Relaxed point defects in Ag2BeSiS4 (I-4)

Each is one defect in a periodic cell, named by the atoms that it adds and removes. Nearby atoms may have rearranged, and its site needn't be the most stable one. Unless it was free, the lattice is the bulk crystal's, which may come from another functional.

One interstitial Ni atom (Ag12Be6NiS24Si6), loosely relaxed in r2SCAN:
49
Lattice="-8.4421 2.814 -4.8256 -2.814 8.4421 4.8256 2.814 8.4421 -4.8256" pbc="T T T"
Ag -5.637 11.277 -9.614
Ag -5.43 8.364 -7.128
S -4.217 10.25 -6.006
S -7.045 12.337 -6.008
S -7.058 6.607 -5.845
Be -5.515 5.659 -4.772
Ag -2.815 8.472 -4.832
Be -5.639 11.281 -4.83
S -6.615 4.217 -3.653
S -6.65 9.837 -3.656
S -1.022 9.863 -3.667
S -6.653 15.432 -3.697
S -4.493 7.036 -3.571
S 1.005 6.994 -3.593
S -4.558 12.663 -3.645
Ni 0.477 4.981 -2.626
Si -5.603 2.822 -2.408
Ag -8.421 5.602 -2.447
Ag -2.645 5.57 -2.424
Si -5.605 8.442 -2.418
Si -0.005 8.475 -2.409
Ag -8.415 11.219 -2.397
Ag -2.79 11.251 -2.439
Si -5.592 14.077 -2.436
S -1.408 1.776 -1.192
S -4.191 3.881 -1.206
S -7.036 7.405 -1.221
S -1.452 7.474 -1.2
S -9.869 9.504 -1.168
S -4.229 9.526 -1.188
S -1.408 13.037 -1.237
S -7.035 13.067 -1.228
S -4.218 15.163 -1.217
Ag -5.865 11.142 -0.166
Be -2.851 14.041 -0.062
Be -2.794 2.836 -0.015
Ag -5.627 5.635 -0.033
Ag -0.057 5.724 -0.036
Be -8.45 8.436 -0.023
Be -2.835 8.489 0.021
Ag -0.072 11.28 0.023
S -3.956 12.55 0.972
S -1.746 4.238 1.188
S -3.859 7.03 1.158
S -7.418 9.79 1.242
S -1.753 9.825 1.229
Si -2.804 5.642 2.393
Ag -5.565 8.45 2.424
Si -2.808 11.266 2.403

One interstitial Ni atom (Ag12Be6NiS24Si6, charge +1, atomic moments summing to 0.9 μB), loosely relaxed in r2SCAN:
49
Lattice="-8.4421 2.814 -4.8256 -2.814 8.4421 4.8256 2.814 8.4421 -4.8256" pbc="T T T"
Ag -5.174 8.39 -7.155
S -4.213 10.298 -5.991
S -7.066 12.341 -6.015
S -7.145 6.571 -5.944
Ag -2.803 8.486 -4.874
Be -5.554 5.64 -4.789
Be -5.667 11.294 -4.824
Ag -2.836 14.064 -4.847
S -4.548 7.082 -3.661
S 1.028 7.143 -3.686
S -6.68 9.847 -3.666
S -1.085 9.903 -3.654
S -6.619 15.37 -3.735
S -6.64 4.246 -3.636
S -4.556 12.633 -3.632
Ni 0.726 5.324 -2.574
Si -5.602 2.833 -2.424
Ag -8.445 5.618 -2.424
Ag -2.827 5.621 -2.45
Si -5.628 8.457 -2.429
Si -0.051 8.526 -2.416
Ag -8.415 11.211 -2.376
Ag -2.832 11.246 -2.381
Si -5.599 14.028 -2.425
Ag -2.863 16.791 -2.448
S -1.486 1.66 -1.194
S -4.197 3.885 -1.214
S -7.026 7.394 -1.229
S -1.462 7.435 -1.244
S -9.856 9.462 -1.187
S -4.253 9.512 -1.167
S -7.042 13.03 -1.203
S -1.398 13.011 -1.217
S -4.246 15.09 -1.158
Ag -5.72 11.24 -0.051
Be -2.777 14.058 -0.074
Be -2.823 2.821 -0.017
Ag -0.081 5.732 0.02
Be -8.423 8.426 -0.037
Be -2.855 8.433 -0.008
Ag -0.082 11.243 0.019
Ag -11.149 11.292 -0.047
S -1.754 4.211 1.172
S -3.871 7.003 1.162
S -7.413 9.821 1.208
S -1.766 9.771 1.208
S -3.806 12.616 1.226
Si -2.807 5.618 2.383
Si -2.859 11.092 2.442

One interstitial C atom (Ag12Be6CS24Si6, charge +2), loosely relaxed in r2SCAN:
49
Lattice="-8.4421 2.814 -4.8256 -2.814 8.4421 4.8256 2.814 8.4421 -4.8256" pbc="T T T"
Ag -5.678 8.502 -7.387
Si -2.896 11.242 -7.233
S -4.291 10.176 -6.057
S -7.014 12.289 -6.086
S -6.826 6.653 -5.953
Ag -8.33 14.112 -4.976
Ag -2.855 8.5 -4.853
Be -5.642 11.254 -4.857
Ag -8.398 8.328 -4.779
Be -5.677 16.902 -4.803
Be -5.491 5.639 -4.71
Be -0.269 11.366 -4.709
Ag -2.916 14.226 -4.731
S 1.099 7.132 -3.806
S -6.69 4.222 -3.684
S -6.633 9.79 -3.68
S -4.599 12.65 -3.651
S -4.512 7.065 -3.57
S -1.107 9.82 -3.623
S -6.688 15.466 -3.627
Ag -2.998 16.654 -2.574
Ag -8.444 5.653 -2.469
Si 0.024 8.424 -2.469
Si -5.613 8.439 -2.379
Ag -2.906 11.216 -2.4
Si -5.654 14.033 -2.43
Si -0.043 14.062 -2.364
Ag -8.276 10.989 -2.258
Ag -2.992 5.683 -2.173
S -1.824 1.956 -1.468
S -1.322 7.294 -1.238
S -7.1 7.438 -1.213
S -7.064 13.008 -1.203
S -1.483 12.97 -1.195
S -4.422 3.918 -1.103
S -9.979 9.514 -1.073
S -4.197 9.456 -1.109
S -4.311 15.075 -1.122
Ag -5.778 11.188 -0.214
Be -2.796 14.128 -0.061
Be -2.727 8.343 -0.038
S -1.388 9.612 1.088
S -1.834 4.22 1.197
S -3.837 7.054 1.215
S -7.419 9.864 1.209
S -4.281 12.667 1.261
C -3.784 11.454 2.276
Si -2.139 10.78 2.615
Ag -2.87 8.962 4.382

One interstitial C atom (Ag12Be6CS24Si6, charge +4), loosely relaxed in r2SCAN:
49
Lattice="-8.4421 2.814 -4.8256 -2.814 8.4421 4.8256 2.814 8.4421 -4.8256" pbc="T T T"
Ag -5.693 8.527 -7.357
Ag -5.587 14.084 -7.117
S -7.1 6.728 -6.095
S -4.216 10.261 -6.067
S -7.047 12.341 -6.009
Be -5.822 16.357 -5.264
Be -5.638 5.688 -4.968
Ag -2.848 8.477 -4.853
Be -5.675 11.259 -4.851
Ag -8.229 19.262 -4.579
Be 0.141 11.156 -4.363
Ag -2.901 14.191 -4.39
S -6.815 4.297 -3.818
S -4.594 7.021 -3.721
S 0.957 7.111 -3.71
S -6.669 9.805 -3.699
S -6.714 15.517 -3.65
S -1.155 9.878 -3.556
S -4.604 12.63 -3.64
Ag -2.753 5.848 -2.568
Si -5.874 3.036 -2.468
Si -5.619 8.425 -2.483
Ag -8.348 11.284 -2.515
Si -5.636 14.089 -2.47
Si -0.025 8.49 -2.385
Si 0.062 14.008 -2.396
Ag -2.885 11.32 -2.29
C -3.348 2.523 -2.052
Ag -2.186 16.43 -1.863
S -1.835 1.969 -1.405
S -4.116 3.889 -1.325
S -9.682 9.433 -1.295
S -7.065 13.048 -1.258
S -6.897 7.29 -1.171
S -1.381 7.406 -1.171
S -4.243 9.44 -1.205
S -1.357 13.027 -1.154
S -4.271 15.174 -1.23
Ag -5.569 11.309 -0.315
Ag 0.008 5.661 -0.064
Be -2.819 8.436 -0.067
Be -2.847 14.109 -0.101
Ag -0.063 11.169 0.073
S -3.736 6.932 1.127
S -3.928 12.72 1.06
S -1.633 4.209 1.215
S -1.849 9.781 1.257
S -7.049 10.157 1.564
Si -2.738 11.413 2.186

One interstitial C atom (Ag12Be6CS24Si6), loosely relaxed in r2SCAN:
49
Lattice="-8.4421 2.814 -4.8256 -2.814 8.4421 4.8256 2.814 8.4421 -4.8256" pbc="T T T"
Si -2.874 11.247 -7.215
Ag -5.687 14.08 -7.204
Ag -5.609 8.535 -7.141
S -7.062 6.692 -6.019
S -7.07 12.271 -6.035
S -4.261 10.296 -5.917
Ag -2.877 8.4 -4.943
Be -5.699 5.632 -4.798
Ag 2.8 8.423 -4.818
Be -5.682 16.858 -4.79
Be -5.721 11.381 -4.632
S -1.007 9.743 -3.764
S 1.04 6.976 -3.651
S -6.731 4.222 -3.604
S -4.632 7.058 -3.633
S -6.744 9.832 -3.611
C -5.107 12.671 -3.595
S -6.789 15.502 -3.632
S -3.463 12.723 -3.55
Ag -2.795 5.681 -2.481
Si 0.007 8.397 -2.458
Si -5.773 14.02 -2.478
Si -5.676 8.455 -2.406
Ag -8.477 11.271 -2.362
Ag -2.896 16.868 -2.371
Ag -2.457 10.935 -2.109
S -4.131 3.82 -1.323
S -4.303 15.047 -1.255
S -1.389 1.745 -1.225
S -7.053 7.377 -1.162
S -1.43 7.404 -1.214
S -9.838 9.483 -1.187
S -4.276 9.492 -1.139
S -7.123 13.029 -1.141
S -1.364 13.052 -1.146
Ag -5.232 5.839 -0.395
Ag 0.006 11.227 -0.084
Be -2.792 2.788 -0.044
Ag -0.035 5.627 -0.026
Be -2.801 8.46 0.016
Ag -5.722 11.263 0.02
Be -2.869 14.062 -0.048
S -3.877 12.634 1.143
S -1.792 4.213 1.173
S -7.469 9.828 1.213
S -1.748 9.87 1.178
S -3.821 7.101 1.255
Si -2.796 5.63 2.414
Si -2.815 11.266 2.391

One interstitial C atom (Ag12Be6CS24Si6, charge -2), loosely relaxed in r2SCAN:
49
Lattice="-8.4421 2.814 -4.8256 -2.814 8.4421 4.8256 2.814 8.4421 -4.8256" pbc="T T T"
Ag -5.104 8.441 -7.225
S -4.188 10.376 -6.011
S -7.047 12.453 -6.006
S -6.43 7.147 -5.555
Ag -2.877 8.474 -4.962
Be 0.013 11.18 -4.876
Be -5.376 5.674 -4.779
Be -5.658 11.359 -4.828
S -6.706 15.395 -3.93
S -6.564 4.224 -3.751
S -1.051 9.849 -3.677
S -6.646 9.863 -3.749
S -4.56 12.711 -3.676
S -4.359 7.009 -3.458
S 1.057 7.055 -3.548
Be 0.261 5.205 -3.091
Ag -2.616 5.455 -2.562
Si -5.579 2.839 -2.467
Ag -8.298 5.597 -2.484
Si -5.574 8.493 -2.512
Ag -8.41 11.214 -2.54
Si -5.641 14.16 -2.522
Si 0.047 8.52 -2.405
Ag -2.724 11.342 -2.386
Ag -2.792 16.66 -2.447
C 0.743 4.135 -1.898
S -7.086 13.064 -1.373
S -1.492 1.627 -1.255
S -7.001 7.456 -1.293
S -9.825 9.502 -1.316
S -1.444 13.219 -1.307
S -4.161 3.863 -1.246
S -1.429 7.561 -1.235
S -4.233 9.573 -1.246
S -4.345 15.135 -1.248
Ag -0.565 5.389 -0.607
Ag -5.963 11.148 -0.277
Ag -0.339 11.33 -0.151
Ag -5.651 5.644 -0.085
Be -8.467 8.452 -0.117
Be -2.851 8.512 -0.049
S -4.007 12.472 0.781
S -3.803 6.981 1.023
S -1.712 4.127 1.155
S -7.421 9.773 1.199
S -1.832 9.804 1.195
Si -2.792 5.574 2.308
Si -3.029 11.248 2.272
Ag -2.782 8.399 4.769

One interstitial C atom (Ag12Be6CS24Si6, charge -1, atomic moments summing to 0.6 μB), loosely relaxed in r2SCAN:
49
Lattice="-8.4421 2.814 -4.8256 -2.814 8.4421 4.8256 2.814 8.4421 -4.8256" pbc="T T T"
Ag -5.292 8.835 -7.592
S -4.141 10.342 -5.982
S -7.038 12.386 -6.026
S -6.333 7.148 -5.827
Ag -2.857 8.424 -4.921
Be 0.002 11.185 -4.874
Ag -2.834 14.019 -4.857
Be -5.433 5.667 -4.751
Be -5.65 11.313 -4.84
S -6.748 15.447 -3.876
S -6.616 4.24 -3.72
S 0.94 7.059 -3.67
S -6.652 9.8 -3.737
S -1.082 9.867 -3.655
S -4.626 12.707 -3.668
S -4.389 6.969 -3.464
Be 0.197 5.198 -3.198
Si -5.569 2.857 -2.46
Ag -8.365 5.625 -2.459
Si -5.572 8.441 -2.472
Ag -8.381 11.233 -2.506
Si -5.677 14.182 -2.506
Ag -2.83 16.687 -2.457
Ag -2.486 5.54 -2.392
Si 0.014 8.517 -2.421
Ag -2.775 11.395 -2.401
C 0.734 4.141 -1.976
S -4.141 3.882 -1.255
S -9.799 9.488 -1.341
S -4.214 9.548 -1.259
S -7.112 13.081 -1.341
S -1.405 13.168 -1.277
S -4.335 15.111 -1.25
S -1.476 1.611 -1.215
S -6.995 7.414 -1.248
S -1.393 7.492 -1.197
Ag -0.132 5.51 -0.281
Ag -5.983 11.117 -0.343
Be -8.464 8.437 -0.105
Ag -0.248 11.272 -0.149
Be -2.854 8.474 -0.038
Ag -11.175 11.17 -0.044
S -4.103 12.454 0.845
S -1.703 4.154 1.104
S -3.822 6.974 1.052
S -7.426 9.793 1.187
S -1.835 9.81 1.186
Si -2.792 5.564 2.312
Si -3.074 11.194 2.263

One interstitial C atom (Ag12Be6CS24Si6, charge +1, atomic moments summing to 0.7 μB), loosely relaxed in r2SCAN:
49
Lattice="-8.4421 2.814 -4.8256 -2.814 8.4421 4.8256 2.814 8.4421 -4.8256" pbc="T T T"
Ag -5.637 11.237 -9.629
Si -2.874 11.247 -7.238
Ag -5.676 14.107 -7.238
Ag -5.604 8.501 -7.147
S -7.052 6.696 -6.008
S -7.078 12.322 -6.05
S -4.261 10.292 -5.928
Ag -2.859 8.383 -4.966
Be -5.69 5.635 -4.793
Be -5.66 16.853 -4.801
Be -5.74 11.377 -4.724
S -1.028 9.748 -3.755
S -6.726 4.229 -3.608
S 1.042 6.984 -3.639
S -4.607 7.059 -3.639
S -6.724 9.878 -3.614
C -5.107 12.678 -3.59
S -3.511 12.654 -3.64
S -6.756 15.454 -3.641
Ag -2.796 5.68 -2.438
Si 0.001 8.399 -2.446
Si -5.652 8.473 -2.427
Ag -8.514 11.243 -2.371
Si -5.794 14.012 -2.419
Ag -2.888 16.897 -2.367
Ag -2.438 10.941 -2.079
S -4.148 3.808 -1.301
S -4.276 15.022 -1.276
S -1.387 1.743 -1.203
S -7.041 7.393 -1.192
S -1.425 7.411 -1.194
S -9.857 9.466 -1.163
S -1.403 13.057 -1.175
S -4.268 9.508 -1.145
S -7.127 12.986 -1.135
Ag -5.214 5.863 -0.426
Ag -0.027 11.252 -0.058
Be -2.786 2.782 -0.032
Ag -0.014 5.642 -0.017
Be -2.808 8.467 0.02
Be -2.872 14.056 -0.004
Ag -5.703 11.245 0.054
S -1.798 4.226 1.166
S -7.466 9.818 1.214
S -1.756 9.874 1.189
S -3.886 12.637 1.169
S -3.843 7.1 1.253
Si -2.799 5.635 2.408
Si -2.818 11.268 2.412

One interstitial C atom (Ag12Be6CS24Si6, charge +3, atomic moments summing to 0.6 μB), loosely relaxed in r2SCAN:
49
Lattice="-8.4421 2.814 -4.8256 -2.814 8.4421 4.8256 2.814 8.4421 -4.8256" pbc="T T T"
Ag -5.695 8.52 -7.343
Ag -5.615 14.094 -7.155
S -7.089 6.708 -6.102
S -4.241 10.258 -6.057
S -7.051 12.333 -6.028
Be -5.811 16.348 -5.269
Be -5.651 5.678 -4.946
Ag -2.828 8.479 -4.888
Be -5.683 11.25 -4.862
Be 0.032 11.215 -4.451
Ag -8.166 19.219 -4.525
Ag -2.906 14.203 -4.402
S -6.794 4.282 -3.764
S -4.598 7.048 -3.752
S 0.958 7.115 -3.728
S -6.692 9.83 -3.673
S -4.608 12.631 -3.652
S -6.707 15.504 -3.664
S -1.167 9.878 -3.563
Ag -2.764 5.852 -2.551
Si -5.616 8.429 -2.498
Ag -8.383 11.32 -2.498
Si -5.649 14.076 -2.47
Si -5.807 3.001 -2.431
Si -0.034 8.488 -2.401
Ag -2.895 11.321 -2.291
C -3.279 2.534 -2.057
Ag -2.153 16.431 -1.795
S -1.791 1.972 -1.395
S -4.086 3.903 -1.306
S -9.681 9.413 -1.299
S -6.893 7.276 -1.2
S -1.375 7.403 -1.169
S -4.242 9.431 -1.211
S -1.359 13.03 -1.164
S -7.062 13.052 -1.245
S -4.268 15.155 -1.243
Ag -5.555 11.313 -0.3
Ag 0.029 5.639 -0.067
Be -2.806 8.443 -0.057
Be -2.854 14.092 -0.092
Ag -0.051 11.186 0.058
S -3.757 6.955 1.144
S -3.929 12.731 1.074
S -1.666 4.205 1.199
S -1.848 9.812 1.234
S -7.053 10.157 1.551
Si -2.809 11.387 2.236
Si -2.759 5.572 2.413

One interstitial N atom (Ag12Be6NS24Si6, charge -3), loosely relaxed in r2SCAN:
49
Lattice="-8.4421 2.814 -4.8256 -2.814 8.4421 4.8256 2.814 8.4421 -4.8256" pbc="T T T"
Ag -5.435 11.336 -9.34
Ag -5.506 8.556 -7.357
Si -2.329 10.74 -7.036
N -1.311 9.583 -6.441
S -6.939 6.847 -6.136
S -4.268 10.302 -6.086
S -7.045 12.351 -5.984
Be -0.421 10.509 -5.546
Be -5.601 11.324 -4.91
Be -5.72 5.697 -4.819
Ag -2.733 8.474 -4.772
Ag -8.307 14.231 -4.788
Ag -8.388 8.332 -4.616
S -4.539 7.142 -3.691
S -4.584 12.722 -3.692
S -6.499 15.591 -3.652
S 1.007 7.091 -3.641
S -6.627 9.922 -3.633
S -6.654 4.501 -3.53
S -1.001 9.918 -3.449
Ag -8.551 5.751 -2.676
Ag -2.83 11.389 -2.489
Ag -2.822 5.723 -2.412
Si -5.559 8.517 -2.439
Si -0.009 8.459 -2.354
Ag -8.456 11.27 -2.384
Si -5.61 14.084 -2.384
S -4.163 3.944 -1.214
S -6.992 7.503 -1.247
S -9.981 9.54 -1.174
S -4.099 9.528 -1.236
S -1.416 13.046 -1.17
S -7.058 13.112 -1.228
S -1.142 1.792 -1.092
S -1.338 7.351 -1.099
S -4.203 14.989 -1.122
Ag -5.664 5.639 -0.14
Be -8.364 8.58 -0.094
Be -2.735 8.469 -0.001
Be -2.815 14.034 0.03
Ag -5.425 10.927 0.411
S -7.793 10.439 0.493
S -3.871 7.067 1.11
S -1.897 4.305 1.175
S -1.684 9.928 1.153
S -3.843 12.649 1.24
Ag -5.615 8.31 2.133
Si -2.841 5.666 2.395
Si -2.728 11.29 2.455

One interstitial N atom (Ag12Be6NS24Si6, charge -1), loosely relaxed in r2SCAN:
49
Lattice="-8.4421 2.814 -4.8256 -2.814 8.4421 4.8256 2.814 8.4421 -4.8256" pbc="T T T"
Si -2.854 11.285 -7.191
Ag -5.72 14.073 -7.193
Ag -5.604 8.616 -7.078
S -7.07 6.696 -6.036
S -7.111 12.278 -6.042
S -4.261 10.397 -5.858
Ag -2.985 8.375 -4.94
Be -5.74 5.629 -4.792
Be -5.71 16.857 -4.764
Be -5.726 11.555 -4.562
S -0.901 9.724 -3.871
S 1.062 6.946 -3.694
S -6.757 4.216 -3.6
S -4.696 7.028 -3.59
S -6.707 9.842 -3.577
N -5.314 12.792 -3.618
S -6.865 15.546 -3.593
S -3.618 12.67 -3.172
Ag -2.939 10.415 -2.814
Ag -2.783 5.638 -2.565
Si 0.035 8.391 -2.511
Si -5.833 13.991 -2.531
Ag -8.461 11.296 -2.383
Ag -2.874 16.78 -2.425
Si -5.738 8.402 -2.335
S -1.38 1.762 -1.302
S -4.145 3.883 -1.296
S -1.437 7.406 -1.304
S -1.375 13.045 -1.308
S -4.396 15.074 -1.26
S -9.801 9.501 -1.204
S -7.105 7.318 -1.096
S -4.351 9.421 -1.067
S -7.159 13.047 -1.119
Ag -0.004 11.322 -0.166
Be -2.846 14.054 -0.173
Be -2.75 2.847 -0.098
Ag 0.014 5.717 -0.058
Ag -5.448 5.722 -0.037
Be -2.761 8.464 -0.023
Ag -5.73 11.294 0.028
S -1.723 4.253 1.125
S -1.7 9.892 1.11
S -3.833 12.637 1.075
S -3.748 7.113 1.206
S -7.476 9.833 1.249
Si -2.784 11.269 2.33
Si -2.766 5.643 2.393
Ag -2.838 8.429 4.787

One interstitial N atom (Ag12Be6NS24Si6, charge +1), loosely relaxed in r2SCAN:
49
Lattice="-8.4421 2.814 -4.8256 -2.814 8.4421 4.8256 2.814 8.4421 -4.8256" pbc="T T T"
Si -2.892 11.242 -7.22
Ag -5.663 14.081 -7.214
Ag -5.575 8.51 -7.136
S -7.049 6.694 -6.016
S -7.062 12.307 -6.006
S -4.281 10.317 -5.903
Ag -2.863 8.406 -4.958
Be -5.674 5.63 -4.818
Ag 2.795 8.439 -4.808
Be -5.671 16.847 -4.791
Be -5.697 11.443 -4.586
S -1.011 9.739 -3.735
S -6.774 15.439 -3.665
S -6.715 4.225 -3.618
S -4.603 7.049 -3.637
S 1.049 6.975 -3.639
S -6.718 9.871 -3.598
N -5.117 12.699 -3.556
S -3.498 12.728 -3.593
Si -5.775 13.987 -2.48
Ag -2.804 5.658 -2.413
Si 0.022 8.394 -2.431
Si -5.648 8.465 -2.426
Ag -8.533 11.235 -2.374
Ag -2.886 16.869 -2.37
Ag -2.47 11.021 -2.12
S -4.15 3.801 -1.278
S -4.311 15.02 -1.289
S -1.397 1.746 -1.218
S -7.03 7.387 -1.17
S -1.417 7.404 -1.194
S -9.868 9.46 -1.163
S -4.25 9.517 -1.168
S -7.115 12.978 -1.178
S -1.413 13.068 -1.194
Ag -5.257 5.794 -0.433
Ag -0.048 11.263 -0.13
Be -2.775 2.769 -0.01
Ag 0.002 5.641 -0.019
Be -2.797 8.472 0.01
Ag -5.712 11.23 0.037
Be -2.898 14.072 -0.016
S -1.777 4.217 1.172
S -3.839 7.097 1.226
S -7.477 9.816 1.229
S -1.756 9.883 1.177
S -3.899 12.641 1.163
Si -2.792 5.641 2.38
Si -2.819 11.273 2.405

One interstitial N atom (Ag12Be6NS24Si6, charge +3), loosely relaxed in r2SCAN:
49
Lattice="-8.4421 2.814 -4.8256 -2.814 8.4421 4.8256 2.814 8.4421 -4.8256" pbc="T T T"
Ag -5.803 8.223 -7.305
Si -2.776 11.116 -7.227
N -7.373 6.612 -6.495
S -4.278 10.112 -6.117
S -6.965 12.372 -6.138
S -7.221 6.762 -4.956
Ag -2.759 8.514 -4.876
Be -5.549 11.323 -4.942
Ag -8.38 14.098 -4.907
Be -5.181 5.443 -4.482
Ag -8.523 8.831 -4.507
S -6.551 4.071 -3.75
S 1.077 6.985 -3.669
S -0.999 9.856 -3.712
S -4.539 12.709 -3.71
S -6.697 15.495 -3.664
S -4.43 7.121 -3.593
S -6.575 9.962 -3.629
Ag -8.501 5.394 -2.995
Si 0.057 8.463 -2.502
Ag -2.805 11.245 -2.533
Ag -8.506 11.287 -2.468
Si -5.596 14.103 -2.482
Ag -2.762 5.63 -2.377
Si -5.614 8.476 -2.374
S -7.109 7.361 -1.373
S -1.408 1.786 -1.319
S -1.412 12.995 -1.267
S -7.06 13.067 -1.272
S -4.214 15.166 -1.252
S -4.264 3.851 -1.221
S -1.377 7.444 -1.248
S -9.852 9.511 -1.239
S -4.204 9.541 -1.203
Be -2.822 2.814 -0.121
Ag -5.661 5.726 -0.122
Be -8.452 8.426 -0.065
Ag -5.701 11.261 -0.123
Be -2.82 14.084 -0.111
Be -2.802 8.471 -0.026
S -3.954 12.7 1.043
S -1.765 4.262 1.089
S -3.828 7.004 1.099
S -7.344 9.787 1.144
S -1.749 9.917 1.086
Si -2.906 11.283 2.209
Ag -5.574 8.379 2.332
Si -2.832 5.643 2.399
Ag -2.904 8.44 4.693

One interstitial N atom (Ag12Be6NS24Si6, charge -2, atomic moments summing to 0.7 μB), loosely relaxed in r2SCAN:
49
Lattice="-8.4421 2.814 -4.8256 -2.814 8.4421 4.8256 2.814 8.4421 -4.8256" pbc="T T T"
Ag -5.603 8.404 -7.259
Si -2.494 10.974 -7.112
N -1.595 9.699 -6.303
S -4.374 10.309 -6.146
S -6.986 6.688 -5.996
S -7.067 12.377 -5.958
Be -0.547 10.61 -5.447
Ag -2.891 8.569 -4.876
Be -5.621 11.326 -4.879
Be -5.599 5.588 -4.8
Ag -8.36 14.221 -4.766
Ag -8.357 2.962 -4.652
Ag -8.389 8.373 -4.621
S -4.505 7.083 -3.702
S -4.533 12.715 -3.707
S -6.517 15.576 -3.651
S -6.502 4.206 -3.57
S 1.052 7.116 -3.609
S -6.612 9.908 -3.621
S -1.063 9.914 -3.448
Ag -8.472 5.498 -2.691
Si -5.57 8.452 -2.458
Ag -2.775 5.742 -2.352
Ag -8.467 11.24 -2.381
Ag -2.85 11.392 -2.353
Si -5.547 14.104 -2.433
Si -0.012 8.476 -2.349
S -7.024 7.361 -1.353
S -7.009 13.073 -1.287
S -1.323 1.721 -1.225
S -4.157 4.024 -1.187
S -4.138 9.453 -1.223
S -4.169 15.055 -1.16
S -1.326 7.372 -1.074
S -9.887 9.552 -1.115
S -1.374 13.084 -1.146
Ag -5.336 11.444 -0.193
Be -8.324 8.494 -0.137
Ag -5.571 5.753 -0.032
Be -2.759 8.448 0.036
Be -2.764 14.101 0.037
S -7.32 10.098 0.658
S -1.811 4.277 1.237
S -1.7 9.92 1.162
S -3.844 7.119 1.251
S -3.794 12.727 1.265
Ag -5.799 8.502 2.098
Si -2.758 5.67 2.432
Si -2.777 11.258 2.443

One interstitial N atom (Ag12Be6NS24Si6, atomic moments summing to 0.7 μB), loosely relaxed in r2SCAN:
49
Lattice="-8.4421 2.814 -4.8256 -2.814 8.4421 4.8256 2.814 8.4421 -4.8256" pbc="T T T"
Si -2.876 11.267 -7.196
Ag -5.718 14.065 -7.22
Ag -5.593 8.564 -7.083
S -7.07 6.696 -6.027
S -7.093 12.294 -6.008
S -4.275 10.362 -5.865
Ag -2.927 8.375 -4.934
Be -5.724 5.628 -4.808
Ag 2.779 8.438 -4.836
Be -5.707 16.87 -4.78
Be -5.744 11.501 -4.547
S -0.891 9.703 -3.843
S 1.071 6.944 -3.656
S -6.743 4.22 -3.604
S -4.673 7.041 -3.614
S -6.732 9.859 -3.586
N -5.232 12.755 -3.559
S -6.84 15.513 -3.63
S -3.575 12.737 -3.398
Ag -2.907 10.505 -2.8
Ag -2.801 5.646 -2.504
Si 0.044 8.38 -2.463
Si -5.834 14.022 -2.498
Si -5.716 8.433 -2.375
Ag -8.52 11.268 -2.385
Ag -2.882 16.83 -2.396
S -1.383 1.762 -1.272
S -4.155 3.847 -1.276
S -1.443 7.411 -1.266
S -1.421 13.02 -1.292
S -4.35 15.036 -1.277
S -9.852 9.488 -1.185
S -7.151 13.016 -1.154
S -7.105 7.358 -1.148
S -4.328 9.473 -1.109
Ag -5.341 5.804 -0.275
Ag -0.041 11.308 -0.151
Be -2.744 2.828 -0.063
Ag -0.008 5.691 -0.055
Be -2.836 14.045 -0.101
Be -2.784 8.473 -0.008
Ag -5.737 11.278 0.053
S -1.749 4.251 1.143
S -1.729 9.892 1.128
S -3.863 12.642 1.109
S -3.797 7.113 1.224
S -7.483 9.827 1.246
Si -2.803 5.632 2.402
Si -2.8 11.272 2.353

One interstitial N atom (Ag12Be6NS24Si6, charge +2, atomic moments summing to 0.8 μB), loosely relaxed in r2SCAN:
49
Lattice="-8.4421 2.814 -4.8256 -2.814 8.4421 4.8256 2.814 8.4421 -4.8256" pbc="T T T"
Ag -5.633 11.25 -9.597
Si -2.875 11.254 -7.224
Ag -5.666 14.097 -7.22
Ag -5.557 8.557 -7.121
S -7.035 6.696 -6.029
S -7.069 12.317 -6.028
S -4.254 10.342 -5.863
Ag -2.832 8.374 -5.03
Be -5.679 5.636 -4.818
Be 0.038 11.214 -4.822
Be -5.663 16.85 -4.805
Be -5.74 11.444 -4.608
S -4.581 7.065 -3.665
S -1.034 9.731 -3.747
S -6.786 15.443 -3.668
S -6.71 4.239 -3.603
S 1.044 6.972 -3.633
S -6.729 9.869 -3.611
N -5.143 12.695 -3.57
S -3.539 12.745 -3.588
Si -5.815 13.978 -2.487
Ag -2.81 5.662 -2.402
Si 0.005 8.39 -2.429
Si -5.633 8.473 -2.433
Ag -8.509 11.23 -2.381
Ag -2.868 16.876 -2.34
Ag -2.471 11.039 -2.146
S -4.14 3.808 -1.271
S -4.285 14.974 -1.33
S -1.39 1.741 -1.192
S -7.019 7.392 -1.187
S -1.427 7.403 -1.187
S -9.873 9.473 -1.161
S -4.246 9.535 -1.177
S -7.112 12.963 -1.164
S -1.406 13.056 -1.185
Ag -5.266 5.789 -0.422
Ag 0.007 5.629 -0.051
Ag -0.051 11.248 -0.119
Be -2.807 8.476 0.011
Be -2.883 14.039 0.01
Ag -5.708 11.216 0.059
S -1.779 4.23 1.174
S -3.866 7.095 1.229
S -7.472 9.804 1.244
S -1.749 9.87 1.191
S -3.906 12.627 1.176
Si -2.796 5.646 2.386
Si -2.814 11.263 2.416
